Relaxed structures: P42/mnm IrO2(100) on I-42d SiO2(101)

6 cells of IrO2(100) on 4 of SiO2(101), with [010] along [10-1]; the film is strained by +3.1% and −1.8% in the plane and −0.2% along its normal. The learned potential PET-MAD placed the film on the substrate, for up to three pairs of terminations. DFT then relaxed up to 6 Å on each side of the interface, with the rest of the substrate held and the rest of the film rigid, and the same atoms of each slab alone.

The strained slab of P42/mnm IrO2(100) alone (36 Ir and 72 O atoms), relaxed in r2SCAN+rVV10:
108
Lattice="0 8.7825 0 -9.7713 0 0 0 0 26.88" pbc="T T F"
O -7.466 0.951 6.978
O -4.209 0.951 6.978
O -0.952 0.952 6.978
O -7.467 5.342 6.979
O -4.209 5.342 6.979
O -0.952 5.341 6.979
Ir -9.095 1.646 7.865
Ir -5.838 1.646 7.864
Ir -2.581 1.646 7.864
Ir -9.095 6.037 7.864
Ir -5.838 6.037 7.864
Ir -2.581 6.037 7.864
O -7.466 2.546 8.668
O -4.21 2.546 8.668
O -0.952 2.546 8.668
O -7.467 6.937 8.668
O -4.21 6.937 8.668
O -0.952 6.937 8.668
O -9.095 0.369 9.296
O -5.838 0.369 9.295
O -2.581 0.369 9.295
O -9.095 4.76 9.295
O -5.838 4.76 9.295
O -2.581 4.76 9.295
Ir -7.467 3.873 10.084
Ir -4.21 3.874 10.084
Ir -0.953 3.874 10.084
Ir -7.466 8.265 10.084
Ir -4.209 8.264 10.084
Ir -0.952 8.265 10.084
O -9.095 3.031 10.917
O -5.838 3.031 10.917
O -2.581 3.031 10.917
O -9.095 7.422 10.917
O -5.838 7.422 10.917
O -2.581 7.422 10.917
O -7.466 0.843 11.498
O -4.209 0.843 11.498
O -0.952 0.843 11.498
O -7.466 5.235 11.498
O -4.209 5.235 11.498
O -0.952 5.235 11.498
Ir -9.095 1.681 12.329
Ir -5.838 1.68 12.329
Ir -2.581 1.68 12.329
Ir -9.095 6.072 12.329
Ir -5.838 6.072 12.329
Ir -2.581 6.072 12.329
O -7.466 2.517 13.162
O -4.209 2.517 13.162
O -0.952 2.517 13.162
O -7.466 6.908 13.162
O -4.209 6.908 13.162
O -0.952 6.908 13.162
O -9.096 0.32 13.721
O -5.839 0.32 13.721
O -2.582 0.32 13.721
O -9.096 4.711 13.721
O -5.839 4.711 13.721
O -2.582 4.711 13.721
Ir -7.467 3.878 14.557
Ir -4.21 3.878 14.557
Ir -0.953 3.878 14.557
Ir -7.467 8.269 14.557
Ir -4.21 8.269 14.557
Ir -0.953 8.269 14.557
O -9.096 3.042 15.401
O -5.839 3.042 15.401
O -2.582 3.042 15.401
O -9.096 7.434 15.401
O -5.839 7.434 15.401
O -2.582 7.434 15.401
O -7.467 0.845 15.959
O -4.21 0.845 15.959
O -0.953 0.845 15.959
O -7.467 5.236 15.959
O -4.21 5.236 15.959
O -0.953 5.236 15.959
Ir -9.095 1.687 16.806
Ir -5.838 1.687 16.806
Ir -2.581 1.687 16.806
Ir -9.095 6.079 16.806
Ir -5.838 6.079 16.806
Ir -2.581 6.079 16.806
O -7.467 2.552 17.625
O -4.21 2.552 17.625
O -0.953 2.552 17.625
O -7.467 6.943 17.625
O -4.21 6.943 17.625
O -0.953 6.943 17.625
O -9.1 0.353 18.215
O -5.843 0.353 18.215
O -2.586 0.353 18.215
O -9.1 4.745 18.215
O -5.843 4.745 18.215
O -2.586 4.745 18.215
Ir -7.472 3.831 19.039
Ir -4.215 3.831 19.039
Ir -0.958 3.831 19.039
Ir -7.472 8.222 19.039
Ir -4.215 8.222 19.039
Ir -0.958 8.222 19.039
O -9.098 3.259 19.992
O -5.841 3.259 19.992
O -2.583 3.259 19.992
O -9.098 7.65 19.992
O -5.841 7.65 19.992
O -2.583 7.65 19.992

The interface (36 Ir, 152 O and 40 Si atoms), relaxed in r2SCAN+rVV10:
228
Lattice="0 8.7825 0 -9.7713 0 0 0 0 48" pbc="T T F"
O -6.796 2.514 7.015
O -1.91 2.514 7.015
Si -7.369 2.222 8.407
Si -2.483 2.222 8.407
O -8.608 1.141 8.585
O -3.722 1.141 8.585
O -6.225 5.538 8.617
O -1.339 5.538 8.617
Si -5.154 6.591 9.07
Si -0.268 6.591 9.07
O -5.521 8.094 9.105
O -0.635 8.094 9.105
O -8.03 3.575 9.193
O -3.144 3.575 9.193
O -8.594 6.148 9.442
O -3.708 6.148 9.442
Si -4.936 0.843 9.564
Si -0.05 0.843 9.564
O -6.236 1.757 9.553
O -1.35 1.757 9.553
Si -7.444 4.968 9.582
Si -2.558 4.968 9.582
O -9.269 0.658 11.075
O -4.383 0.658 11.075
O -6.816 5.136 11.062
O -1.931 5.136 11.062
Si -4.886 0.629 12.609
Si 0 0.629 12.609
Si -7.329 5.02 12.609
Si -2.443 5.02 12.609
O -8.55 3.969 12.678
O -3.664 3.969 12.678
O -6.107 8.36 12.678
O -1.221 8.36 12.678
O -5.413 2.066 13.116
O -0.527 2.066 13.116
O -7.856 6.458 13.116
O -2.97 6.458 13.116
O -8.55 0.164 13.554
O -3.664 0.164 13.554
Si -4.886 3.504 13.624
Si 0 3.504 13.624
O -6.107 4.555 13.554
O -1.221 4.555 13.554
Si -7.329 7.895 13.624
Si -2.443 7.895 13.624
O -9.244 3.425 15.146
O -4.359 3.425 15.146
O -6.801 7.816 15.146
O -1.916 7.816 15.146
O -6.107 2.295 16.738
O -1.221 2.295 16.738
Si -4.886 3.347 16.669
Si 0 3.347 16.669
O -8.55 6.687 16.738
O -3.664 6.687 16.738
Si -7.329 7.738 16.669
Si -2.443 7.738 16.669
O -7.856 0.393 17.176
O -2.97 0.393 17.176
O -5.413 4.784 17.176
O -0.527 4.784 17.176
O -8.55 2.882 17.614
O -3.664 2.882 17.614
O -6.107 7.273 17.614
O -1.221 7.273 17.614
Si -7.329 1.831 17.684
Si -2.443 1.831 17.684
Si -4.886 6.222 17.684
Si 0 6.222 17.684
O -6.801 1.752 19.206
O -1.916 1.752 19.206
O -9.244 6.143 19.206
O -4.359 6.143 19.206
Si -7.329 1.673 20.729
Si -2.443 1.673 20.729
Si -4.886 6.065 20.729
Si 0 6.065 20.729
O -8.55 0.622 20.798
O -3.664 0.622 20.798
O -6.107 5.013 20.798
O -1.221 5.013 20.798
O -7.856 3.111 21.236
O -2.97 3.111 21.236
O -5.413 7.502 21.236
O -0.527 7.502 21.236
O -3.661 5.619 21.647
O -6.107 1.192 21.68
O -1.21 1.208 21.667
Si -2.456 4.559 21.707
O -8.538 5.608 21.661
Si -9.765 0.148 21.793
Si -4.865 0.157 21.758
Si -7.33 4.541 21.767
O -4.168 0.156 23.21
O -1.945 4.546 23.206
O -9.319 0.021 23.347
O -6.902 4.383 23.311
O -4.184 3.79 24.537
Si -2.651 4.297 24.629
Si -7.451 4.318 24.839
O -5.563 7.615 24.84
Si -4.441 8.777 24.792
O -8.953 3.729 24.873
Si -9.38 8.716 24.982
O -1.784 3.109 25.25
O -4.882 1.395 25.42
O -2.589 5.716 25.366
O -7.429 5.814 25.417
O -0.65 7.557 25.461
O -0.018 1.343 25.612
O -3.148 8.272 25.613
O -7.929 8.355 25.58
Si -0.276 2.924 25.776
Si -4.906 2.974 25.767
O -6.483 3.406 25.77
Si -6.799 7.231 25.792
Si -2.106 7.101 25.98
O -4.096 3.471 27.083
O -0.279 3.558 27.262
O -6.128 7.239 27.303
O -2.142 6.839 27.611
O -8.805 6.55 27.906
O -5.571 1.542 28.11
O -2.268 1.55 28.111
O -8.785 1.45 28.227
Ir -3.92 2.479 28.756
Ir -0.624 2.457 28.814
Ir -3.854 7.18 28.81
Ir -7.168 2.4 28.888
Ir -7.211 7.043 28.882
Ir -0.567 7.075 28.9
O -5.544 3.419 29.533
O -2.275 3.438 29.492
O -8.787 3.368 29.619
O -5.503 7.76 29.735
O -2.254 7.808 29.758
O -3.918 5.561 29.944
O -8.774 7.622 29.997
O -0.653 5.569 30.102
O -7.211 5.598 30.164
O -7.17 1.219 30.347
O -0.681 1.225 30.333
O -3.903 1.26 30.303
Ir -5.545 4.784 30.95
Ir -2.303 4.772 30.93
Ir -8.81 4.751 31.004
Ir -8.814 0.381 31.15
Ir -5.523 0.374 31.106
Ir -2.3 0.394 31.122
O -0.682 3.939 31.847
O -3.923 3.955 31.806
O -7.167 3.936 31.855
O -7.161 8.344 31.948
O -3.918 8.336 31.929
O -0.673 8.347 31.964
O -5.547 6.125 32.412
O -2.301 6.118 32.403
O -8.814 1.791 32.466
O -5.547 1.764 32.466
O -2.295 1.771 32.477
O -8.812 6.1 32.451
Ir -7.177 2.594 33.287
Ir -3.925 2.604 33.278
Ir -0.671 2.6 33.29
Ir -0.669 6.947 33.287
Ir -7.177 6.951 33.285
Ir -3.924 6.951 33.279
O -8.81 3.412 34.12
O -5.553 3.412 34.12
O -2.295 3.412 34.12
O -8.81 7.803 34.12
O -5.553 7.803 34.12
O -2.295 7.803 34.12
O -7.182 1.215 34.679
O -3.925 1.215 34.679
O -0.668 1.215 34.679
O -7.182 5.606 34.679
O -3.925 5.606 34.679
O -0.668 5.606 34.679
Ir -8.81 0.382 35.515
Ir -5.553 0.382 35.515
Ir -2.296 0.382 35.515
Ir -8.81 4.773 35.515
Ir -5.553 4.773 35.515
Ir -2.296 4.773 35.515
O -7.183 3.938 36.359
O -3.926 3.938 36.359
O -0.668 3.938 36.359
O -7.183 8.329 36.359
O -3.926 8.329 36.359
O -0.668 8.329 36.359
O -8.811 1.74 36.916
O -5.554 1.74 36.916
O -2.297 1.74 36.916
O -8.811 6.131 36.916
O -5.554 6.131 36.916
O -2.297 6.131 36.916
Ir -7.181 2.583 37.764
Ir -3.924 2.583 37.764
Ir -0.667 2.583 37.764
Ir -7.181 6.974 37.764
Ir -3.924 6.974 37.764
Ir -0.667 6.974 37.764
O -8.811 3.447 38.583
O -5.554 3.447 38.583
O -2.297 3.447 38.583
O -8.811 7.838 38.583
O -5.554 7.838 38.583
O -2.297 7.838 38.583
O -7.186 1.249 39.172
O -3.929 1.249 39.172
O -0.672 1.249 39.172
O -7.186 5.64 39.172
O -3.929 5.64 39.172
O -0.672 5.64 39.172
Ir -8.816 0.335 39.997
Ir -5.558 0.335 39.997
Ir -2.301 0.335 39.997
Ir -8.816 4.726 39.997
Ir -5.558 4.726 39.997
Ir -2.301 4.726 39.997
O -7.184 4.154 40.95
O -3.927 4.154 40.95
O -0.67 4.154 40.95
O -7.184 8.545 40.95
O -3.927 8.545 40.95
O -0.67 8.545 40.95
